Relaxed structures from a DFT study of interstitial Ge at the 90° Shockley partial in Ge (Fd-3m)

They can include metastable forms and reference structures, such as a clean host or a free molecule. Learned potentials proposed many of the starting structures, and made any amorphous part.

The defect in the dipole's cell (Ge577, charge -2), relaxed in r2SCAN:
577
Lattice="19.6782 -19.7375 0.0104 21.9969 19.7375 -0.0297 0 0 16.0607" pbc="T T T"
Ge 20.499 -16.858 0.014
Ge 22.779 -16.016 0.012
Ge 22.692 -13.558 0.006
Ge 18.026 -12.758 0.003
Ge 24.97 -12.689 0.005
Ge 18.013 -10.288 0.002
Ge 24.951 -10.245 0.003
Ge 20.336 -9.459 0.004
Ge 20.377 -6.996 0.007
Ge 27.286 -6.982 0
Ge 15.73 -6.171 -0.002
Ge 22.702 -6.164 0.005
Ge 29.594 -6.183 0.02
Ge 36.38 -3.858 0.004
Ge 15.837 -3.7 0.001
Ge 22.815 -3.705 0.008
Ge 3.839 -2.873 0.018
Ge 18.211 -2.889 0.002
Ge 25.143 -2.87 0.004
Ge 38.401 -0.468 -0.004
Ge 18.521 -0.436 0.009
Ge 25.405 -0.415 -0.002
Ge 1.163 0.416 0.043
Ge 20.855 0.409 -0.008
Ge 7.669 2.92 -0.007
Ge 21.143 2.863 0.001
Ge 28.12 2.854 -0.012
Ge 14.352 3.015 0.016
Ge 30.529 3.596 -0.017
Ge 23.485 3.7 -0.002
Ge 37.717 3.651 -0.022
Ge 16.656 3.755 0.001
Ge 30.619 6.091 -0.012
Ge 16.72 6.19 0.002
Ge 23.605 6.162 -0.006
Ge 19.026 6.995 -0.005
Ge 25.944 6.981 -0.008
Ge 19.053 9.441 -0.002
Ge 25.979 9.449 -0.011
Ge 14.464 10.251 0.011
Ge 21.355 10.275 -0.011
Ge 28.312 10.27 -0.01
Ge 14.446 12.682 0.037
Ge 21.325 12.73 -0.01
Ge 28.29 12.746 -0.016
Ge 16.75 13.461 -0.007
Ge 23.627 13.564 -0.015
Ge 23.536 16.023 -0.013
Ge 18.938 16.806 -0.002
Ge 29.665 -3.738 0.058
Ge 3.519 -0.409 0.087
Ge 7.953 0.451 0.07
Ge 31.987 -3.032 0.188
Ge 13.919 0.637 0.275
Ge 32.639 -0.824 1.037
Ge 11.601 0.649 1.306
Ge 11.035 3.001 1.841
Ge 12.199 -6.091 1.936
Ge 12.238 -3.584 1.871
Ge 34.954 -0.742 1.893
Ge 8.713 7.07 1.937
Ge 17.018 -16.87 1.992
Ge 19.316 -16.026 2.015
Ge 19.221 -13.568 2.008
Ge 26.121 -13.524 1.997
Ge 14.495 -12.816 1.998
Ge 21.525 -12.737 2.01
Ge 14.496 -10.317 1.998
Ge 21.499 -10.28 2.008
Ge 28.378 -10.246 1.983
Ge 16.835 -9.476 2.012
Ge 30.693 -9.496 2.003
Ge 9.835 -9.444 2.008
Ge 23.803 -9.441 2.011
Ge 30.698 -7.079 2.013
Ge 16.876 -6.995 2.018
Ge 23.837 -6.989 2.012
Ge 9.845 -6.933 2.002
Ge 19.221 -6.178 2.016
Ge 26.147 -6.168 2.006
Ge 5.041 -3.682 2.03
Ge 19.331 -3.711 2.023
Ge 26.239 -3.716 2.012
Ge 21.678 -2.88 2.015
Ge 28.549 -2.915 2.048
Ge 7.364 -2.823 2.04
Ge 14.681 -2.824 1.986
Ge 28.781 -0.456 1.983
Ge 21.923 -0.422 2.021
Ge 17.488 0.412 2.038
Ge 24.268 0.419 1.996
Ge 39.424 0.413 2.008
Ge 31.688 2.725 2.019
Ge 4.261 2.889 2.014
Ge 17.712 2.869 2.013
Ge 24.619 2.87 2.01
Ge 34.144 3.484 1.968
Ge 20.031 3.696 2.01
Ge 27 3.677 2.015
Ge 6.505 3.771 1.98
Ge 13.265 3.896 1.996
Ge 34.153 6.018 1.966
Ge 20.143 6.153 2.005
Ge 27.106 6.151 2.001
Ge 13.295 6.301 2.008
Ge 29.473 6.937 2.008
Ge 15.608 7.025 2.008
Ge 22.461 6.992 2
Ge 29.497 9.437 1.997
Ge 15.616 9.451 2.016
Ge 22.5 9.453 2.001
Ge 17.916 10.254 2.012
Ge 24.82 10.285 1.995
Ge 17.888 12.69 2.017
Ge 24.8 12.751 1.997
Ge 20.169 13.538 2.006
Ge 27.119 13.589 1.993
Ge 20.082 15.985 2.005
Ge 22.352 16.844 1.997
Ge 22.06 19.308 2.013
Ge 33.005 -6.342 2.112
Ge 35.309 -3.134 2.059
Ge 15.174 -0.391 2.082
Ge 4.684 0.44 2.094
Ge 33.021 -3.935 2.175
Ge 7.095 -0.352 2.198
Ge 31.076 0.32 2.437
Ge 11.742 -0.359 3.608
Ge 11.137 -2.768 3.907
Ge 35.908 0.332 3.89
Ge 9.881 3.856 3.863
Ge 9.869 6.279 3.921
Ge 20.501 -16.853 4.027
Ge 22.781 -16.011 4.03
Ge 15.721 -13.598 4.006
Ge 22.683 -13.56 4.02
Ge 18.04 -12.76 4.016
Ge 24.972 -12.727 4.015
Ge 11.002 -10.316 4.008
Ge 18.018 -10.292 4.016
Ge 24.938 -10.283 4.015
Ge 20.34 -9.466 4.017
Ge 27.232 -9.463 3.999
Ge 13.332 -9.442 3.997
Ge 20.379 -7.004 4.018
Ge 27.241 -7.035 4.012
Ge 13.352 -6.936 3.978
Ge 29.553 -6.303 4.014
Ge 22.699 -6.169 4.019
Ge 8.687 -6.055 4.021
Ge 15.714 -6.141 4.023
Ge 29.584 -3.897 4.029
Ge 15.79 -3.659 4.034
Ge 22.806 -3.712 4.018
Ge 8.677 -3.533 4.019
Ge 3.811 -2.877 4.028
Ge 18.183 -2.874 4.032
Ge 25.127 -2.883 4.016
Ge 3.491 -0.415 4.043
Ge 25.349 -0.424 4.003
Ge 38.278 -0.449 3.975
Ge 1.167 0.425 4.03
Ge 27.674 0.371 3.978
Ge 28.152 2.812 4.026
Ge 35.491 2.795 3.953
Ge 14.285 2.905 3.981
Ge 21.143 2.865 4.02
Ge 7.617 3.018 4.015
Ge 16.599 3.699 4.014
Ge 23.484 3.707 4.012
Ge 37.807 3.669 3.975
Ge 16.697 6.15 4.014
Ge 30.634 6.076 4.034
Ge 23.608 6.172 4.007
Ge 32.995 6.909 3.98
Ge 19.007 6.968 4.013
Ge 25.949 7 4
Ge 12.158 7.068 4.015
Ge 19.043 9.416 4.016
Ge 12.157 9.485 4.022
Ge 25.995 9.475 4
Ge 14.482 10.208 4.046
Ge 21.342 10.263 4.011
Ge 28.334 10.312 3.992
Ge 21.317 12.718 4.013
Ge 28.338 12.804 3.994
Ge 16.755 13.468 4.05
Ge 23.615 13.556 4.004
Ge 23.519 16.013 4.004
Ge 18.941 16.826 4.016
Ge 36.395 -3.841 4.089
Ge 18.476 -0.419 4.097
Ge 14.035 0.441 4.064
Ge 20.835 0.412 4.054
Ge 30.603 3.566 4.064
Ge 14.48 12.62 4.083
Ge 31.826 -3.02 4.155
Ge 8.058 0.631 4.3
Ge 31.216 -0.668 4.702
Ge 10.364 0.642 5.343
Ge 28.925 -0.637 5.805
Ge 10.918 2.985 5.872
Ge 17.01 -16.874 6.032
Ge 19.312 -16.034 6.037
Ge 19.217 -13.574 6.031
Ge 26.118 -13.508 6.039
Ge 14.549 -12.755 6.015
Ge 21.521 -12.746 6.031
Ge 14.524 -10.275 6.005
Ge 21.49 -10.289 6.029
Ge 28.386 -10.256 6.002
Ge 16.858 -9.456 6.021
Ge 23.794 -9.459 6.023
Ge 30.688 -9.461 6.037
Ge 9.837 -9.448 6.018
Ge 16.893 -6.986 6.02
Ge 23.821 -7.011 6.027
Ge 30.69 -7.042 6.045
Ge 9.846 -6.941 6.023
Ge 19.235 -6.174 6.026
Ge 26.127 -6.202 6.021
Ge 12.196 -6.098 6.003
Ge 26.191 -3.765 6.027
Ge 5.022 -3.695 6.022
Ge 19.346 -3.713 6.026
Ge 12.226 -3.594 5.982
Ge 28.494 -3.021 6.013
Ge 21.692 -2.879 6.028
Ge 35.193 -2.944 6.028
Ge 7.327 -2.817 6.016
Ge 34.974 -0.465 5.956
Ge 21.974 -0.426 6.036
Ge 24.302 0.422 6.023
Ge 39.389 0.404 5.992
Ge 4.262 2.901 6.029
Ge 17.69 2.864 6.03
Ge 24.619 2.875 6.016
Ge 34.315 3.648 5.995
Ge 13.227 3.742 6
Ge 20.017 3.688 6.022
Ge 26.991 3.69 6.004
Ge 6.513 3.795 6.043
Ge 20.136 6.147 6.021
Ge 34.226 6.128 5.987
Ge 13.263 6.187 6.01
Ge 27.1 6.162 6.004
Ge 8.728 7.049 5.957
Ge 15.579 6.963 6.029
Ge 22.455 6.986 6.014
Ge 29.455 6.976 6.002
Ge 15.609 9.393 6.045
Ge 22.497 9.446 6.015
Ge 29.491 9.463 5.999
Ge 17.909 10.22 6.031
Ge 24.814 10.279 6.006
Ge 17.895 12.657 6.041
Ge 24.793 12.743 6.007
Ge 20.166 13.545 6.022
Ge 27.107 13.583 5.995
Ge 20.087 16.004 6.027
Ge 22.362 16.85 6.019
Ge 22.069 19.319 6.01
Ge 32.998 -6.288 6.072
Ge 32.971 -3.869 6.114
Ge 14.637 -2.822 6.069
Ge 6.813 -0.38 6.129
Ge 4.513 0.436 6.074
Ge 17.308 0.42 6.107
Ge 31.984 2.796 6.057
Ge 14.886 -0.353 6.208
Ge 32.685 0.385 6.27
Ge 10.233 -0.389 7.62
Ge 10.859 -2.802 7.913
Ge 27.915 0.352 7.888
Ge 9.884 3.846 7.913
Ge 22.777 -16.017 8.047
Ge 15.723 -13.582 8.036
Ge 22.689 -13.559 8.041
Ge 18.042 -12.749 8.041
Ge 24.969 -12.691 8.038
Ge 11.006 -10.302 8.028
Ge 18.018 -10.28 8.037
Ge 24.948 -10.249 8.035
Ge 13.345 -9.463 8.016
Ge 20.341 -9.456 8.038
Ge 27.25 -9.428 8.011
Ge 13.381 -6.973 7.996
Ge 20.38 -6.993 8.04
Ge 27.278 -6.988 8.028
Ge 15.736 -6.166 8.031
Ge 22.705 -6.164 8.038
Ge 8.616 -6.138 8.027
Ge 36.34 -3.797 8.023
Ge 8.536 -3.663 8.024
Ge 15.841 -3.696 8.035
Ge 22.815 -3.702 8.04
Ge 29.634 -3.748 8.048
Ge 18.216 -2.887 8.038
Ge 25.145 -2.871 8.034
Ge 18.525 -0.434 8.045
Ge 25.5 -0.423 7.968
Ge 38.335 -0.439 8.018
Ge 36.01 0.347 8.003
Ge 20.862 0.407 8.032
Ge 28.191 2.824 7.967
Ge 35.504 2.796 8.019
Ge 7.668 2.921 8.026
Ge 21.137 2.861 8.027
Ge 14.35 3.015 8.049
Ge 30.604 3.609 7.981
Ge 23.476 3.701 8.018
Ge 37.809 3.685 8.025
Ge 16.653 3.753 8.039
Ge 30.635 6.109 7.983
Ge 16.72 6.187 8.042
Ge 23.599 6.163 8.019
Ge 9.861 6.268 7.968
Ge 32.995 6.928 7.993
Ge 12.159 7.044 8.012
Ge 19.026 6.989 8.033
Ge 25.936 6.987 8.009
Ge 19.057 9.432 8.039
Ge 12.158 9.467 8.023
Ge 25.977 9.456 8.012
Ge 14.471 10.229 8.04
Ge 21.354 10.278 8.025
Ge 28.302 10.299 7.996
Ge 21.327 12.734 8.028
Ge 28.286 12.767 8.002
Ge 16.735 13.501 8.021
Ge 23.628 13.568 8.02
Ge 23.539 16.027 8.025
Ge 18.912 16.831 8.022
Ge 20.495 -16.857 8.052
Ge 29.587 -6.191 8.05
Ge 31.953 -3.009 8.147
Ge 3.841 -2.871 8.052
Ge 3.514 -0.408 8.121
Ge 1.155 0.418 8.081
Ge 7.956 0.452 8.103
Ge 14.457 12.652 8.062
Ge 13.917 0.637 8.309
Ge 32.48 -0.63 8.477
Ge 11.601 0.65 9.34
Ge 34.702 -0.637 9.842
Ge 12.239 -3.58 9.903
Ge 11.036 3.002 9.873
Ge 19.222 -13.567 10.05
Ge 26.122 -13.521 10.031
Ge 14.491 -12.815 10.043
Ge 21.527 -12.735 10.046
Ge 14.497 -10.314 10.034
Ge 21.503 -10.276 10.043
Ge 28.377 -10.24 10.017
Ge 16.836 -9.474 10.048
Ge 30.685 -9.476 10.042
Ge 9.836 -9.43 10.033
Ge 23.808 -9.434 10.045
Ge 23.848 -6.982 10.045
Ge 9.846 -6.923 10.03
Ge 26.159 -6.154 10.038
Ge 12.202 -6.086 9.967
Ge 26.262 -3.7 10.041
Ge 35.221 -3.026 10.042
Ge 14.683 -2.823 10.018
Ge 21.98 -0.422 10.038
Ge 28.825 -0.439 10.003
Ge 24.355 0.408 9.997
Ge 39.376 0.402 10.047
Ge 31.659 2.784 10.038
Ge 4.261 2.889 10.048
Ge 17.714 2.868 10.047
Ge 24.63 2.866 10.008
Ge 34.139 3.508 10.006
Ge 20.034 3.693 10.041
Ge 27.005 3.667 9.981
Ge 6.505 3.773 10.012
Ge 13.265 3.897 10.029
Ge 34.144 6.035 10.004
Ge 20.146 6.148 10.037
Ge 27.11 6.15 9.999
Ge 13.295 6.303 10.042
Ge 15.607 7.029 10.046
Ge 22.463 6.99 10.029
Ge 29.453 7.004 9.975
Ge 8.712 7.075 9.971
Ge 22.503 9.451 10.031
Ge 29.486 9.483 9.989
Ge 17.911 10.267 10.037
Ge 24.822 10.284 10.023
Ge 17.877 12.708 10.038
Ge 24.802 12.75 10.028
Ge 20.16 13.553 10.033
Ge 27.121 13.588 10.023
Ge 20.062 16.003 10.032
Ge 22.34 16.847 10.025
Ge 22.026 19.31 10.038
Ge 17.019 -16.874 10.064
Ge 19.316 -16.026 10.06
Ge 30.687 -7.054 10.055
Ge 16.88 -6.992 10.052
Ge 32.995 -6.327 10.093
Ge 19.227 -6.175 10.051
Ge 32.985 -3.928 10.147
Ge 5.043 -3.682 10.063
Ge 19.343 -3.708 10.058
Ge 21.696 -2.877 10.052
Ge 28.577 -2.893 10.063
Ge 7.365 -2.823 10.071
Ge 15.176 -0.391 10.115
Ge 4.683 0.44 10.125
Ge 17.489 0.413 10.072
Ge 15.614 9.456 10.057
Ge 7.094 -0.351 10.229
Ge 31.12 0.359 10.158
Ge 11.741 -0.359 11.64
Ge 11.136 -2.768 11.938
Ge 35.765 0.287 11.936
Ge 9.883 3.859 11.894
Ge 24.979 -12.712 12.048
Ge 11 -10.302 12.037
Ge 24.955 -10.262 12.047
Ge 13.329 -9.438 12.031
Ge 27.248 -9.425 12.032
Ge 27.278 -6.985 12.047
Ge 13.354 -6.933 12.01
Ge 32.453 -0.493 11.988
Ge 25.422 -0.407 12.036
Ge 38.204 -0.435 12.02
Ge 27.76 0.415 12.024
Ge 35.41 2.756 12.013
Ge 14.288 2.904 12.012
Ge 21.157 2.862 12.044
Ge 28.117 2.871 12.016
Ge 7.619 3.019 12.046
Ge 37.748 3.635 12.033
Ge 16.601 3.702 12.047
Ge 23.501 3.698 12.027
Ge 30.477 3.762 11.972
Ge 16.698 6.155 12.048
Ge 23.617 6.165 12.03
Ge 30.596 6.208 11.989
Ge 9.871 6.283 11.953
Ge 32.981 6.934 12.011
Ge 19.009 6.971 12.04
Ge 25.959 6.988 12.017
Ge 12.158 7.077 12.045
Ge 19.043 9.421 12.038
Ge 26.001 9.466 12.023
Ge 21.344 10.264 12.037
Ge 28.338 10.306 12.02
Ge 21.315 12.72 12.036
Ge 28.339 12.799 12.024
Ge 16.734 13.511 12.049
Ge 23.614 13.555 12.032
Ge 23.513 16.012 12.031
Ge 18.92 16.85 12.039
Ge 20.503 -16.853 12.065
Ge 22.783 -16.006 12.063
Ge 15.699 -13.624 12.05
Ge 22.691 -13.552 12.053
Ge 18.023 -12.772 12.053
Ge 18.014 -10.301 12.05
Ge 20.339 -9.466 12.05
Ge 20.388 -7.002 12.052
Ge 22.712 -6.16 12.053
Ge 29.583 -6.193 12.057
Ge 8.687 -6.056 12.053
Ge 15.715 -6.139 12.056
Ge 29.667 -3.755 12.067
Ge 36.356 -3.788 12.068
Ge 15.794 -3.657 12.065
Ge 22.837 -3.701 12.055
Ge 8.677 -3.535 12.05
Ge 3.808 -2.882 12.059
Ge 18.188 -2.873 12.063
Ge 25.169 -2.864 12.056
Ge 31.934 -2.9 12.105
Ge 3.482 -0.418 12.068
Ge 18.496 -0.42 12.12
Ge 1.154 0.422 12.051
Ge 14.034 0.441 12.094
Ge 20.864 0.408 12.069
Ge 12.156 9.496 12.052
Ge 14.471 10.249 12.072
Ge 14.455 12.671 12.102
Ge 8.059 0.631 12.331
Ge 10.364 0.643 13.374
Ge 31.172 0.398 13.843
Ge 31.594 2.839 13.937
Ge 10.92 2.985 13.901
Ge 14.491 -12.8 14.047
Ge 14.501 -10.309 14.036
Ge 28.389 -10.248 14.03
Ge 12.193 -6.098 14.034
Ge 12.225 -3.594 14.012
Ge 7.324 -2.821 14.046
Ge 34.846 -0.573 14.05
Ge 28.873 -0.442 14.034
Ge 24.315 0.422 14.045
Ge 39.389 0.397 14.01
Ge 24.617 2.876 14.047
Ge 34.089 3.5 14.01
Ge 13.229 3.743 14.028
Ge 20.03 3.688 14.048
Ge 26.98 3.699 14.036
Ge 34.157 6.036 14.008
Ge 20.142 6.149 14.048
Ge 13.265 6.188 14.035
Ge 27.099 6.167 14.036
Ge 22.465 6.98 14.041
Ge 29.455 6.975 14.04
Ge 8.729 7.056 13.986
Ge 22.501 9.442 14.041
Ge 29.488 9.458 14.039
Ge 17.904 10.231 14.046
Ge 24.822 10.269 14.035
Ge 17.883 12.67 14.041
Ge 24.794 12.735 14.035
Ge 20.161 13.543 14.043
Ge 27.11 13.568 14.031
Ge 20.076 15.997 14.039
Ge 22.352 16.849 14.041
Ge 22.067 19.319 14.037
Ge 16.991 -16.882 14.079
Ge 19.297 -16.039 14.068
Ge 19.216 -13.576 14.061
Ge 26.121 -13.505 14.068
Ge 21.522 -12.739 14.061
Ge 21.5 -10.279 14.06
Ge 9.834 -9.45 14.053
Ge 16.839 -9.474 14.052
Ge 23.807 -9.437 14.054
Ge 30.686 -9.446 14.063
Ge 16.886 -6.999 14.051
Ge 23.849 -6.982 14.06
Ge 30.691 -7.022 14.071
Ge 9.845 -6.944 14.056
Ge 19.23 -6.181 14.055
Ge 32.982 -6.233 14.109
Ge 26.161 -6.149 14.056
Ge 32.976 -3.806 14.131
Ge 5.022 -3.705 14.054
Ge 19.348 -3.717 14.055
Ge 26.279 -3.697 14.07
Ge 35.236 -2.99 14.089
Ge 21.697 -2.88 14.056
Ge 28.605 -2.894 14.08
Ge 14.636 -2.822 14.097
Ge 21.984 -0.426 14.062
Ge 4.51 0.435 14.098
Ge 17.316 0.42 14.128
Ge 4.266 2.902 14.058
Ge 17.699 2.864 14.058
Ge 6.515 3.797 14.072
Ge 15.575 6.981 14.055
Ge 15.6 9.419 14.069
Ge 6.811 -0.383 14.156
Ge 14.891 -0.353 14.234
Ge 33.075 0.65 15.297
Ge 10.231 -0.39 15.65
Ge 10.856 -2.804 15.943
Ge 9.884 3.845 15.941
Ge 13.333 -9.474 16.044
Ge 27.252 -9.424 16.039
Ge 13.376 -6.982 16.024
Ge 36.086 0.269 16.006
Ge 27.752 0.407 16.021
Ge 35.381 2.676 16.01
Ge 9.863 6.268 15.994
Ge 32.982 6.904 16.019
Ge 12.162 7.042 16.036
Ge 12.16 9.464 16.042
Ge 15.708 -13.609 16.052
Ge 10.997 -10.322 16.061
Ge 8.615 -6.144 16.061
Ge 8.533 -3.667 16.054
